Relaxed crystal structures

Cu27Se20 (R3m), relaxed in r2SCAN+rVV10:
{"group": "R3m", "cell": {"a": 3.911, "c": 193.4}, "sites": [["Cu", "3a", 0, 0, 0], ["Cu", "3a", 0, 0, 0.0254], ["Cu", "3a", 0, 0, 0.0499], ["Cu", "3a", 0, 0, 0.1], ["Cu", "3a", 0, 0, 0.1472], ["Cu", "3a", 0, 0, 0.1944], ["Cu", "3a", 0, 0, 0.2198], ["Cu", "3a", 0, 0, 0.2443], ["Cu", "3a", 0, 0, 0.2954], ["Cu", "3a", 0, 0, 0.3245], ["Cu", "3a", 0, 0, 0.3491], ["Cu", "3a", 0, 0, 0.401], ["Cu", "3a", 0, 0, 0.4491], ["Cu", "3a", 0, 0, 0.4963], ["Cu", "3a", 0, 0, 0.5432], ["Cu", "3a", 0, 0, 0.5954], ["Cu", "3a", 0, 0, 0.6216], ["Cu", "3a", 0, 0, 0.6472], ["Cu", "3a", 0, 0, 0.7002], ["Cu", "3a", 0, 0, 0.7263], ["Cu", "3a", 0, 0, 0.7511], ["Cu", "3a", 0, 0, 0.7981], ["Cu", "3a", 0, 0, 0.8454], ["Cu", "3a", 0, 0, 0.8945], ["Cu", "3a", 0, 0, 0.9206], ["Cu", "3a", 0, 0, 0.9451], ["Cu", "3a", 0, 0, 0.9733], ["Se", "3a", 0, 0, 0.0378], ["Se", "3a", 0, 0, 0.0878], ["Se", "3a", 0, 0, 0.1351], ["Se", "3a", 0, 0, 0.1822], ["Se", "3a", 0, 0, 0.2322], ["Se", "3a", 0, 0, 0.2829], ["Se", "3a", 0, 0, 0.3368], ["Se", "3a", 0, 0, 0.3878], ["Se", "3a", 0, 0, 0.437], ["Se", "3a", 0, 0, 0.4841], ["Se", "3a", 0, 0, 0.5313], ["Se", "3a", 0, 0, 0.5821], ["Se", "3a", 0, 0, 0.6344], ["Se", "3a", 0, 0, 0.6869], ["Se", "3a", 0, 0, 0.7386], ["Se", "3a", 0, 0, 0.786], ["Se", "3a", 0, 0, 0.8332], ["Se", "3a", 0, 0, 0.8814], ["Se", "3a", 0, 0, 0.933], ["Se", "3a", 0, 0, 0.9859]]}

Cu15Te8 (P3m1), relaxed in r2SCAN:
{"group": "P3m1", "cell": {"a": 8.34, "c": 7.286}, "sites": [["Cu", "1a", 0, 0, 0], ["Cu", "1b", "1/3", "2/3", 0.2679], ["Cu", "1c", "2/3", "1/3", 0.5751], ["Cu", "3d", 0.1532, 0.8468, 0.8086], ["Cu", "3d", 0.1812, 0.8188, 0.4664], ["Cu", "3d", 0.4971, 0.5029, 0.7109], ["Cu", "3d", 0.8446, 0.1554, 0.5716], ["Te", "1a", 0, 0, 0.378], ["Te", "1b", "1/3", "2/3", 0.8947], ["Te", "3d", 0.5122, 0.4878, 0.349], ["Te", "3d", 0.8202, 0.1798, 0.926]]}

Cu27Se20 (P-4), relaxed in r2SCAN+rVV10:
{"group": "P-4", "cell": {"a": 12.405, "c": 5.54}, "sites": [["Cu", "1a", 0, 0, 0], ["Cu", "1b", 0, 0, 0.5], ["Cu", "1c", 0.5, 0.5, 0], ["Cu", "2g", 0, 0.5, 0.0007], ["Cu", "2g", 0, 0.5, 0.5011], ["Cu", "4h", 0.1007, 0.3001, 0.9991], ["Cu", "4h", 0.1027, 0.8086, 0.5147], ["Cu", "4h", 0.1992, 0.6001, 0.0031], ["Cu", "4h", 0.2017, 0.6014, 0.4982], ["Cu", "4h", 0.3077, 0.3975, 0.4857], ["Se", "4h", 0.0474, 0.6565, 0.2546], ["Se", "4h", 0.0508, 0.1526, 0.758], ["Se", "4h", 0.1542, 0.4453, 0.7471], ["Se", "4h", 0.2483, 0.2506, 0.2416], ["Se", "4h", 0.3526, 0.5493, 0.2429]]}
